Relaxed point defects in Mg2ZnO3 (P-3m1)

Each is one defect in a periodic cell, named by the atoms that it adds and removes. Nearby atoms may have rearranged, and its site needn't be the most stable one. Unless it was free, the lattice is the bulk crystal's, which may come from another functional.

One interstitial O atom (Mg32O49Zn16), loosely relaxed in r2SCAN:
97
Lattice="8.9737 5.181 0 1.4956 7.7714 -7.3067 1.4956 7.7714 7.3067" pbc="T T T"
O 3.599 8.987 -6.358
O 7.498 11.238 -6.047
O 2.421 8.305 -5.889
Mg 7.528 9.512 -4.864
Mg 6.019 12.127 -4.865
Mg 8.981 12.093 -4.863
Mg 2.983 6.801 -4.793
Mg 4.619 9.574 -4.806
Mg 10.375 14.727 -4.792
O 4.488 7.791 -3.68
O 7.495 7.779 -3.652
O 3.011 10.355 -3.679
O 6.018 10.383 -3.629
O 8.98 10.357 -3.644
O 10.429 12.929 -3.585
O 7.479 12.961 -3.644
Mg 2.993 8.636 -2.459
Mg 8.976 8.64 -2.46
Mg 5.989 13.815 -2.461
Mg 1.487 6.048 -2.428
Mg 4.514 6.055 -2.443
Mg 6.005 8.639 -2.434
Mg 4.503 11.245 -2.432
Mg 7.491 11.233 -2.439
Mg 8.974 13.808 -2.428
Mg 10.492 16.424 -2.444
O 1.508 4.343 -1.286
O 4.517 4.344 -1.271
O 3.007 6.913 -1.266
O 5.995 6.921 -1.276
O 8.99 6.917 -1.272
O 4.494 9.504 -1.278
O 7.495 9.5 -1.251
O 3.008 12.093 -1.275
O 5.993 12.103 -1.25
O 4.503 14.688 -1.273
O 7.506 14.678 -1.286
O 10.48 14.69 -1.267
O 9.01 17.284 -1.273
O 8.971 12.088 -1.243
Zn 1.506 2.741 -0.109
Zn 6.112 15.476 -0.111
Zn 3.027 5.217 0.009
Zn 5.96 5.194 0.012
Zn 1.51 7.779 -0.003
Zn 4.504 7.79 -0.003
Zn 7.493 7.751 0.013
Zn 3.012 10.367 -0.004
Zn 5.987 10.365 -0.006
Zn 8.967 10.385 0.01
Zn 7.495 12.939 0.01
Zn 4.475 12.975 0.012
Zn 9.022 15.556 0.008
Zn 10.465 18.111 0.012
O 3.076 3.56 1.266
O 1.498 6.056 1.255
O 4.483 6.09 1.266
O 7.376 6.058 1.271
O 3.004 8.642 1.253
O 8.994 8.628 1.26
O 5.999 8.658 1.256
O 4.513 11.227 1.255
O 7.494 11.236 1.261
O 2.95 13.719 1.271
O 5.985 13.838 1.259
O 8.985 13.813 1.256
O 7.612 16.427 1.265
O 10.505 16.382 1.265
Mg 1.527 4.318 2.428
Mg 2.996 6.923 2.44
Mg 5.962 6.928 2.444
Mg 4.502 9.507 2.435
Mg 7.493 9.522 2.432
Mg 2.997 12.061 2.445
Mg 6.009 12.09 2.431
Mg 8.99 12.098 2.44
Mg 7.493 14.707 2.427
Mg 10.486 14.677 2.439
O 1.51 7.78 3.646
O 4.498 7.78 3.644
O 3.006 10.368 3.645
O 6.018 10.382 3.622
O 8.995 10.366 3.638
O 7.493 12.97 3.637
O 3.006 5.192 3.655
O 7.475 7.795 3.663
O 4.505 12.939 3.663
Mg 1.514 6.041 4.837
Mg 6.015 8.664 4.834
Mg 4.53 11.241 4.834
Mg 8.981 13.834 4.836
Mg 3.026 8.655 4.862
Mg 7.494 11.236 4.851
O 4.57 9.548 5.94
O 8.975 12.092 6.004
Zn 10.361 12.889 7.184
Zn 5.983 10.363 7.302

One interstitial O atom (Mg32O49Zn16, charge +2, atomic moments summing to 1.8 μB), loosely relaxed in r2SCAN:
97
Lattice="8.9737 5.181 0 1.4956 7.7714 -7.3067 1.4956 7.7714 7.3067" pbc="T T T"
O 3.579 8.973 -6.35
O 7.487 11.225 -6.063
O 2.428 8.311 -5.895
Mg 7.522 9.511 -4.857
Mg 6.016 12.122 -4.859
Mg 8.968 12.081 -4.854
Mg 2.998 6.791 -4.769
Mg 4.614 9.576 -4.768
Mg 10.374 14.745 -4.768
O 4.486 7.794 -3.683
O 7.49 7.782 -3.658
O 3.009 10.354 -3.678
O 7.485 12.966 -3.652
O 6.024 10.388 -3.635
O 8.988 10.359 -3.65
O 10.446 12.939 -3.606
Mg 3.003 8.643 -2.45
Mg 8.973 8.643 -2.471
Mg 5.991 13.813 -2.471
Mg 1.488 6.048 -2.429
Mg 4.52 6.059 -2.443
Mg 6.009 8.642 -2.433
Mg 4.505 11.249 -2.431
Mg 7.497 11.237 -2.441
Mg 8.972 13.808 -2.429
Mg 10.494 16.43 -2.442
O 1.522 4.339 -1.276
O 4.526 4.349 -1.258
O 3.017 6.917 -1.265
O 6.008 6.924 -1.264
O 4.504 9.515 -1.272
O 3.009 12.109 -1.261
O 7.51 14.693 -1.275
O 10.482 14.701 -1.265
O 9.013 17.295 -1.258
O 9.007 6.914 -1.246
O 7.505 9.507 -1.249
O 5.998 12.115 -1.249
O 8.984 12.096 -1.247
O 4.503 14.708 -1.248
Zn 1.501 2.751 -0.116
Zn 6.118 15.463 -0.118
Zn 3.021 5.236 0.001
Zn 5.951 5.195 0.002
Zn 1.512 7.781 -0.003
Zn 4.503 7.803 -0.004
Zn 7.493 7.775 0.006
Zn 3.021 10.361 -0.004
Zn 5.991 10.366 -0.004
Zn 8.965 10.395 0.008
Zn 7.499 12.93 0.009
Zn 4.496 12.962 0.008
Zn 9.035 15.541 0.002
Zn 10.462 18.102 0.004
O 3.046 3.532 1.241
O 1.506 6.043 1.246
O 7.396 6.031 1.249
O 2.941 13.742 1.249
O 8.98 13.818 1.247
O 7.572 16.408 1.24
O 4.49 6.068 1.256
O 3.002 8.637 1.25
O 5.994 8.643 1.252
O 9 8.608 1.255
O 4.501 11.226 1.251
O 7.49 11.23 1.254
O 5.971 13.849 1.256
O 10.487 16.392 1.255
Mg 1.517 4.321 2.436
Mg 2.994 6.924 2.445
Mg 4.499 9.504 2.439
Mg 7.487 9.519 2.433
Mg 6.005 12.085 2.433
Mg 8.99 12.097 2.441
Mg 7.49 14.692 2.436
Mg 10.486 14.672 2.445
Mg 5.962 6.931 2.454
Mg 2.999 12.057 2.455
O 6.014 10.379 3.629
O 8.991 10.363 3.635
O 7.488 12.966 3.636
O 3.007 5.188 3.652
O 1.505 7.776 3.654
O 4.494 7.777 3.651
O 7.473 7.792 3.668
O 3.001 10.366 3.653
O 4.501 12.937 3.668
Mg 1.512 6.037 4.827
Mg 6.011 8.665 4.825
Mg 4.531 11.238 4.825
Mg 7.496 11.237 4.836
Mg 8.977 13.839 4.826
Mg 3.021 8.653 4.85
O 4.563 9.546 5.971
O 8.979 12.102 6.016
Zn 10.357 12.886 7.173
Zn 5.988 10.367 7.29

One interstitial O atom (Mg32O49Zn16, charge +1, atomic moments summing to 0.9 μB), loosely relaxed in r2SCAN:
97
Lattice="8.9737 5.181 0 1.4956 7.7714 -7.3067 1.4956 7.7714 7.3067" pbc="T T T"
O 3.596 8.986 -6.338
O 7.494 11.233 -6.052
O 2.432 8.309 -5.915
Mg 7.524 9.516 -4.86
Mg 6.021 12.122 -4.861
Mg 8.976 12.091 -4.858
Mg 2.987 6.799 -4.771
Mg 4.62 9.575 -4.766
Mg 10.372 14.729 -4.774
O 4.487 7.792 -3.68
O 7.49 7.783 -3.659
O 3.01 10.352 -3.678
O 6.023 10.386 -3.629
O 8.984 10.359 -3.645
O 10.44 12.935 -3.594
O 7.482 12.963 -3.644
Mg 8.974 8.641 -2.465
Mg 5.989 13.813 -2.466
Mg 1.486 6.051 -2.426
Mg 4.517 6.052 -2.438
Mg 2.995 8.638 -2.45
Mg 6.01 8.636 -2.426
Mg 7.494 11.235 -2.434
Mg 4.502 11.25 -2.425
Mg 8.976 13.806 -2.427
Mg 10.49 16.428 -2.439
O 1.516 4.341 -1.279
O 4.512 4.339 -1.268
O 3.012 6.914 -1.263
O 6.002 6.917 -1.271
O 9.005 6.92 -1.263
O 4.499 9.508 -1.275
O 3.006 12.102 -1.268
O 4.515 14.701 -1.263
O 7.507 14.688 -1.278
O 10.481 14.696 -1.263
O 9.004 17.283 -1.269
O 7.501 9.501 -1.249
O 5.995 12.109 -1.248
O 8.976 12.093 -1.242
Zn 1.503 2.75 -0.117
Zn 6.121 15.475 -0.12
Zn 3.027 5.234 0.001
Zn 5.963 5.193 0.004
Zn 1.511 7.779 0.002
Zn 4.508 7.797 -0.003
Zn 7.493 7.758 0.011
Zn 3.019 10.366 -0.004
Zn 5.99 10.366 -0.004
Zn 8.965 10.39 0.011
Zn 7.497 12.934 0.012
Zn 4.484 12.972 0.009
Zn 9.038 15.547 0
Zn 10.464 18.114 0.003
O 3.048 3.532 1.249
O 7.576 16.413 1.245
O 1.501 6.048 1.253
O 4.484 6.068 1.26
O 7.398 6.051 1.269
O 3.003 8.642 1.251
O 5.996 8.648 1.254
O 9.007 8.61 1.257
O 4.503 11.231 1.253
O 7.489 11.232 1.258
O 2.955 13.744 1.267
O 8.981 13.817 1.253
O 5.978 13.858 1.255
O 10.486 16.396 1.259
Mg 1.515 4.322 2.434
Mg 2.994 6.923 2.439
Mg 5.966 6.925 2.447
Mg 4.501 9.506 2.433
Mg 7.489 9.519 2.431
Mg 2.999 12.066 2.45
Mg 6.005 12.089 2.43
Mg 8.989 12.097 2.438
Mg 7.492 14.693 2.433
Mg 10.485 14.674 2.439
O 3.007 5.186 3.649
O 4.499 7.776 3.642
O 3.003 10.37 3.644
O 6.013 10.38 3.625
O 8.99 10.363 3.636
O 7.488 12.967 3.635
O 1.508 7.778 3.65
O 7.473 7.794 3.668
O 4.503 12.938 3.667
Mg 1.513 6.038 4.831
Mg 3.025 8.654 4.848
Mg 6.011 8.667 4.828
Mg 4.531 11.238 4.831
Mg 7.492 11.235 4.845
Mg 8.978 13.835 4.83
O 4.555 9.538 5.965
O 8.971 12.089 6.001
Zn 10.356 12.888 7.158
Zn 5.996 10.372 7.283

One interstitial O atom (Mg80O121Zn40, charge -1, atomic moments summing to 0.9 μB), relaxed in r2SCAN:
241
Lattice="-5.9825 10.3619 -7.3067 -5.9825 10.3619 7.3067 7.4781 12.9524 0" pbc="T T T"
Zn -5.941 10.379 -7.264
Zn -2.99 15.501 -7.26
Zn -1.5 18.128 -7.295
Zn 0.002 20.731 -7.295
O -6.004 13.825 -6.035
O -4.514 16.444 -6.031
O -1.467 16.444 -6.03
O -2.988 19.002 -6.026
O 0.002 18.997 -6.037
O 1.477 21.545 -6.032
O -1.501 21.585 -6.031
O -0.046 24.181 -6.034
O -4.669 11.119 -5.874
O -2.99 14.029 -5.871
Mg -2.991 12.09 -5.022
Mg -7.484 14.68 -4.86
Mg -5.988 17.277 -4.858
Mg 0.002 17.279 -4.854
Mg -4.486 19.861 -4.86
Mg -1.495 19.86 -4.853
Mg 1.489 19.852 -4.855
Mg -2.989 22.453 -4.857
Mg -0.001 22.45 -4.852
Mg -1.506 25.041 -4.859
Mg -4.508 9.478 -4.813
Mg -6.01 12.079 -4.814
Mg -4.493 14.707 -4.813
Mg -1.489 14.709 -4.81
Mg -2.99 17.272 -4.849
O 2.99 15.545 -3.655
O -1.493 7.76 -3.645
O -2.991 10.341 -3.631
O 0.048 10.335 -3.587
O -4.505 12.962 -3.631
O -1.477 12.963 -3.628
O 1.511 12.955 -3.639
O -5.992 15.55 -3.645
O -2.992 15.597 -3.586
O 0.009 15.556 -3.64
O -4.489 18.143 -3.641
O -1.493 18.144 -3.636
O 1.496 18.132 -3.648
O -2.991 20.725 -3.643
O -0.008 20.717 -3.639
O 2.985 20.71 -3.643
O -1.504 23.314 -3.644
O 1.45 23.288 -3.59
O -0.015 25.906 -3.645
Mg -4.481 11.228 -2.463
Mg -1.5 11.228 -2.461
Mg -2.992 13.81 -2.461
Mg -1.495 6.039 -2.448
Mg -2.991 8.635 -2.438
Mg 0.012 8.633 -2.426
Mg 1.506 11.215 -2.421
Mg -5.982 13.816 -2.438
Mg 0 13.816 -2.433
Mg 2.994 13.817 -2.441
Mg -7.483 16.408 -2.448
Mg -4.484 16.416 -2.425
Mg -1.503 16.419 -2.422
Mg 1.498 16.408 -2.441
Mg 4.487 16.405 -2.447
Mg -5.98 18.991 -2.44
Mg -2.997 19.003 -2.433
Mg -0.004 18.999 -2.435
Mg 2.99 18.993 -2.443
Mg -4.48 21.591 -2.441
Mg -1.499 21.589 -2.438
Mg 1.483 21.587 -2.427
Mg -2.995 24.178 -2.444
Mg -0.008 24.169 -2.429
Mg -1.5 26.77 -2.445
O -1.495 4.312 -1.265
O -2.993 6.897 -1.273
O -0.005 6.908 -1.263
O -4.49 9.49 -1.258
O -1.494 9.491 -1.257
O -5.992 12.089 -1.26
O -2.991 12.088 -1.268
O 0.01 12.09 -1.254
O 3 12.091 -1.254
O -7.489 14.684 -1.273
O -4.493 14.683 -1.257
O -1.491 14.687 -1.254
O 1.503 14.686 -1.268
O 4.481 14.683 -1.265
O -8.978 17.272 -1.266
O -5.987 17.265 -1.263
O 0.002 17.275 -1.256
O 2.992 17.269 -1.264
O -7.475 19.849 -1.28
O -4.498 19.872 -1.252
O -1.501 19.865 -1.25
O 1.492 19.857 -1.258
O -5.968 22.455 -1.276
O -2.987 22.455 -1.259
O -4.487 25.043 -1.262
O -1.502 25.043 -1.262
O -2.994 27.633 -1.265
O 1.514 9.486 -1.234
O -2.995 17.29 -1.234
O -0.015 22.443 -1.24
Zn 1.364 2.665 0.019
Zn -2.99 5.179 -0.005
Zn -0.002 5.2 0
Zn -1.496 7.766 -0.007
Zn 1.504 7.762 0.011
Zn -5.979 10.363 -0.01
Zn -2.99 10.364 -0.01
Zn -0.001 10.36 -0.004
Zn 2.997 10.361 0.012
Zn -4.483 12.948 -0.011
Zn -1.499 12.948 -0.007
Zn 1.503 12.957 -0.002
Zn 4.497 12.951 0.007
Zn -8.974 15.543 -0.005
Zn -5.985 15.543 -0.006
Zn -2.993 15.54 -0.004
Zn 0.004 15.548 -0.003
Zn 2.989 15.542 0.001
Zn 5.964 15.53 0.001
Zn -7.465 18.124 -0.002
Zn -4.493 18.148 0.012
Zn -1.499 18.142 0.011
Zn 1.495 18.135 0.002
Zn -8.975 20.577 0.02
Zn -6.021 20.747 0.042
Zn -3.003 20.725 0.013
Zn -0.006 20.725 0.011
Zn 2.991 20.716 -0.008
O -8.972 22.454 -0.032
Zn -4.466 23.307 0.003
Zn -1.497 23.314 0.008
Zn -7.347 23.392 0.024
Zn -5.979 25.928 0.004
Zn -2.993 25.906 -0.001
Zn -0.005 25.908 -0.01
Zn -4.49 28.497 0.005
Zn -3.009 31.072 0.002
O -2.994 8.601 1.223
O -4.496 11.22 1.232
O -1.49 11.222 1.235
O -6.013 13.829 1.222
O -2.991 13.822 1.235
O 0.026 13.834 1.227
O -1.502 6.037 1.261
O -0.002 8.638 1.261
O 1.504 11.226 1.264
O 2.988 13.819 1.264
O -7.487 16.405 1.261
O -4.485 16.403 1.261
O -1.49 16.416 1.263
O 1.499 16.414 1.262
O 4.48 16.41 1.263
O -8.976 18.973 1.271
O -5.963 18.955 1.275
O -2.985 18.998 1.281
O -0.001 18.998 1.271
O 2.986 18.989 1.26
O -4.439 21.594 1.277
O -1.488 21.587 1.275
O 1.491 21.58 1.26
O -5.96 24.19 1.276
O -2.986 24.182 1.269
O -0.008 24.177 1.259
O -4.48 26.769 1.268
O -1.504 26.768 1.259
O -2.991 29.351 1.265
O -7.294 21.482 1.434
Mg -2.994 6.901 2.436
Mg -4.484 9.48 2.407
Mg -1.501 9.483 2.408
Mg -5.996 12.099 2.407
Mg 0.013 12.102 2.41
Mg -7.485 14.681 2.436
Mg -4.503 14.681 2.408
Mg -1.479 14.685 2.409
Mg 1.5 14.684 2.439
Mg -8.975 17.264 2.448
Mg -5.979 17.261 2.448
Mg -2.991 17.271 2.447
Mg 0.002 17.272 2.449
Mg 2.989 17.27 2.444
Mg 1.494 19.858 2.447
Mg 0 22.449 2.444
Mg -1.496 25.043 2.444
Mg -2.991 27.631 2.444
Mg -2.992 12.088 2.455
Mg -7.457 19.84 2.493
Mg -4.485 19.861 2.458
Mg -1.497 19.862 2.455
Mg -5.953 22.441 2.496
Mg -2.98 22.448 2.455
Mg -4.482 25.044 2.452
O -2.993 10.271 3.532
O -4.566 12.995 3.532
O -1.418 12.998 3.533
O -1.494 7.758 3.644
O 0.017 10.354 3.635
O 1.51 12.957 3.647
O -5.992 15.55 3.644
O -2.989 15.562 3.635
O 0.012 15.556 3.646
O 4.481 18.132 3.649
O 2.984 20.707 3.642
O 1.476 23.302 3.632
O -0.017 25.906 3.642
O 2.989 15.546 3.655
O -4.479 18.127 3.666
O -1.491 18.136 3.662
O 1.497 18.133 3.653
O -2.978 20.721 3.672
O 0 20.721 3.66
O -1.495 23.313 3.659
O -1.499 28.491 3.651
Mg -2.993 8.641 4.832
Mg -4.55 11.188 4.781
Mg -1.433 11.192 4.785
Mg -5.977 13.811 4.832
Mg -0.006 13.814 4.835
Mg -2.989 13.887 4.785
Mg -4.489 16.411 4.866
Mg -1.487 16.413 4.867
Mg 1.495 16.407 4.862
Mg -2.985 18.992 4.875
Mg 0.004 18.995 4.868
Mg 2.99 18.997 4.86
Mg -1.489 21.586 4.875
Mg 1.493 21.577 4.865
Mg -0.009 24.178 4.865
O -2.994 12.087 5.337
O -4.493 9.484 6.026
O -5.997 12.088 6.026
O -4.495 14.689 6.028
O -1.484 14.691 6.03
O 0.008 17.275 6.045
O 1.496 19.852 6.043
O -2.986 17.257 6.055
O -1.487 19.857 6.056
O 0.01 22.453 6.052
